Relaxed structures from a DFT study of atomic C adsorbed on Rh(111) precovered with 4.0 I per nm²

They can include metastable forms and reference structures, such as a clean host or a free molecule. Learned potentials proposed many of the starting structures, and made any amorphous part.

A slab (CI4Rh64), relaxed in rev-vdW-DF2 with the first 32 atoms held:
69
Lattice="10.7803 0 0 -5.3901 9.336 0 0 0 22.5" pbc="T T F"
Rh 0 1.556 6
Rh 2.695 1.556 6
Rh 5.39 1.556 6
Rh 8.085 1.556 6
Rh -1.347 3.89 6
Rh 1.347 3.89 6
Rh 4.043 3.89 6
Rh 6.738 3.89 6
Rh -2.695 6.224 6
Rh 0 6.224 6
Rh 2.695 6.224 6
Rh 5.39 6.224 6
Rh -4.043 8.558 6
Rh -1.348 8.558 6
Rh 1.348 8.558 6
Rh 4.043 8.558 6
Rh 1.347 0.778 8.2
Rh 4.043 0.778 8.2
Rh 6.738 0.778 8.2
Rh 9.433 0.778 8.2
Rh 0 3.112 8.2
Rh 2.695 3.112 8.2
Rh 5.39 3.112 8.2
Rh 8.085 3.112 8.2
Rh -1.347 5.446 8.2
Rh 1.347 5.446 8.2
Rh 4.043 5.446 8.2
Rh 6.738 5.446 8.2
Rh -2.695 7.78 8.2
Rh 0 7.78 8.2
Rh 2.695 7.78 8.2
Rh 5.39 7.78 8.2
Rh 5.392 0.006 10.363
Rh 8.086 0.013 10.369
Rh 10.775 0.003 10.366
Rh 1.351 2.337 10.38
Rh 4.04 2.335 10.355
Rh 6.734 2.329 10.385
Rh 9.431 2.329 10.372
Rh -2.696 4.674 10.375
Rh -0.012 4.667 10.38
Rh 2.69 4.67 10.354
Rh 5.396 4.67 10.384
Rh -4.045 7.006 10.361
Rh -1.343 7.005 10.404
Rh 1.351 7.003 10.366
Rh 4.036 6.994 10.381
Rh -2.702 9.334 10.376
Rh 0.039 1.572 12.516
Rh 5.359 1.595 12.533
Rh 4.045 3.899 12.521
Rh 2.72 6.191 12.542
Rh 2.653 1.581 12.557
Rh -1.33 3.905 12.554
Rh 1.343 3.853 12.553
Rh 6.698 3.901 12.554
Rh -2.694 6.237 12.575
Rh -0.034 6.231 12.571
Rh 5.374 6.202 12.573
Rh -1.349 8.54 12.567
Rh 1.284 8.511 12.575
Rh 4.101 8.52 12.579
Rh -4.057 8.582 12.572
Rh 8.089 1.567 12.654
C 2.684 9.217 13.582
I 4.042 0.853 14.725
I 1.362 5.415 14.721
I 8.1 3.28 14.775
I 6.673 7.049 14.755

A slab (CI4Rh64), relaxed in rev-vdW-DF2 with the first 32 atoms held:
69
Lattice="10.7803 0 0 -5.3901 9.336 0 0 0 22.5" pbc="T T F"
Rh 0 1.556 6
Rh 2.695 1.556 6
Rh 5.39 1.556 6
Rh 8.085 1.556 6
Rh -1.347 3.89 6
Rh 1.347 3.89 6
Rh 4.043 3.89 6
Rh 6.738 3.89 6
Rh -2.695 6.224 6
Rh 0 6.224 6
Rh 2.695 6.224 6
Rh 5.39 6.224 6
Rh -4.043 8.558 6
Rh -1.348 8.558 6
Rh 1.348 8.558 6
Rh 4.043 8.558 6
Rh 1.347 0.778 8.2
Rh 4.043 0.778 8.2
Rh 6.738 0.778 8.2
Rh 9.433 0.778 8.2
Rh 0 3.112 8.2
Rh 2.695 3.112 8.2
Rh 5.39 3.112 8.2
Rh 8.085 3.112 8.2
Rh -1.347 5.446 8.2
Rh 1.347 5.446 8.2
Rh 4.043 5.446 8.2
Rh 6.738 5.446 8.2
Rh -2.695 7.78 8.2
Rh 0 7.78 8.2
Rh 2.695 7.78 8.2
Rh 5.39 7.78 8.2
Rh 2.692 0.002 10.354
Rh 10.776 0.003 10.354
Rh -1.353 2.345 10.38
Rh 1.346 2.33 10.38
Rh 4.041 2.341 10.376
Rh 6.737 2.329 10.404
Rh 0.004 4.672 10.371
Rh 2.69 4.671 10.366
Rh 5.385 4.668 10.361
Rh 8.079 4.666 10.375
Rh -1.345 7.008 10.385
Rh 1.337 6.995 10.369
Rh 4.046 7.012 10.381
Rh 6.739 6.996 10.384
Rh -0.004 9.332 10.363
Rh 2.696 9.332 10.366
Rh 1.354 3.848 12.516
Rh -4.049 8.551 12.521
Rh -1.397 8.565 12.533
Rh 4.083 8.553 12.542
Rh 0.03 1.579 12.553
Rh 2.653 1.58 12.557
Rh 5.405 1.566 12.567
Rh 8.062 1.582 12.571
Rh -1.352 3.868 12.554
Rh 4.014 3.89 12.572
Rh 6.728 3.882 12.576
Rh 2.758 6.192 12.579
Rh 5.401 6.249 12.572
Rh -2.725 6.254 12.554
Rh 1.357 8.636 12.574
Rh -0.008 6.215 12.654
C 1.444 7.07 13.583
I 3.977 0.739 14.725
I 9.467 0.781 14.721
I 5.315 4.7 14.756
I -1.486 5.348 14.775

A slab (CI4Rh64), relaxed in rev-vdW-DF2 with the first 32 atoms held:
69
Lattice="10.7803 0 0 -5.3901 9.336 0 0 0 22.5" pbc="T T F"
Rh 0 1.556 6
Rh 2.695 1.556 6
Rh 5.39 1.556 6
Rh 8.085 1.556 6
Rh -1.347 3.89 6
Rh 1.347 3.89 6
Rh 4.043 3.89 6
Rh 6.738 3.89 6
Rh -2.695 6.224 6
Rh 0 6.224 6
Rh 2.695 6.224 6
Rh 5.39 6.224 6
Rh -4.043 8.558 6
Rh -1.348 8.558 6
Rh 1.348 8.558 6
Rh 4.043 8.558 6
Rh 1.347 0.778 8.2
Rh 4.043 0.778 8.2
Rh 6.738 0.778 8.2
Rh 9.433 0.778 8.2
Rh 0 3.112 8.2
Rh 2.695 3.112 8.2
Rh 5.39 3.112 8.2
Rh 8.085 3.112 8.2
Rh -1.347 5.446 8.2
Rh 1.347 5.446 8.2
Rh 4.043 5.446 8.2
Rh 6.738 5.446 8.2
Rh -2.695 7.78 8.2
Rh 0 7.78 8.2
Rh 2.695 7.78 8.2
Rh 5.39 7.78 8.2
Rh 2.692 0.002 10.355
Rh 10.776 0.003 10.354
Rh -1.353 2.345 10.38
Rh 1.347 2.33 10.38
Rh 4.041 2.341 10.376
Rh 6.737 2.329 10.404
Rh 0.004 4.673 10.371
Rh 2.69 4.671 10.366
Rh 5.385 4.668 10.361
Rh 8.079 4.666 10.375
Rh -1.345 7.008 10.385
Rh 1.337 6.995 10.369
Rh 4.046 7.012 10.381
Rh 6.739 6.996 10.384
Rh -0.004 9.332 10.363
Rh 2.696 9.332 10.366
Rh 1.353 3.848 12.515
Rh -4.049 8.551 12.521
Rh -1.397 8.565 12.533
Rh 4.083 8.553 12.542
Rh 0.03 1.579 12.553
Rh 2.653 1.58 12.557
Rh 5.405 1.566 12.567
Rh 8.063 1.582 12.572
Rh -1.352 3.867 12.554
Rh 4.014 3.89 12.572
Rh 6.727 3.882 12.575
Rh 2.758 6.192 12.579
Rh 5.401 6.249 12.573
Rh -2.725 6.253 12.554
Rh 1.357 8.637 12.575
Rh -0.008 6.215 12.654
C 1.444 7.07 13.583
I 3.977 0.74 14.725
I 9.467 0.781 14.721
I 5.316 4.701 14.755
I -1.486 5.349 14.775
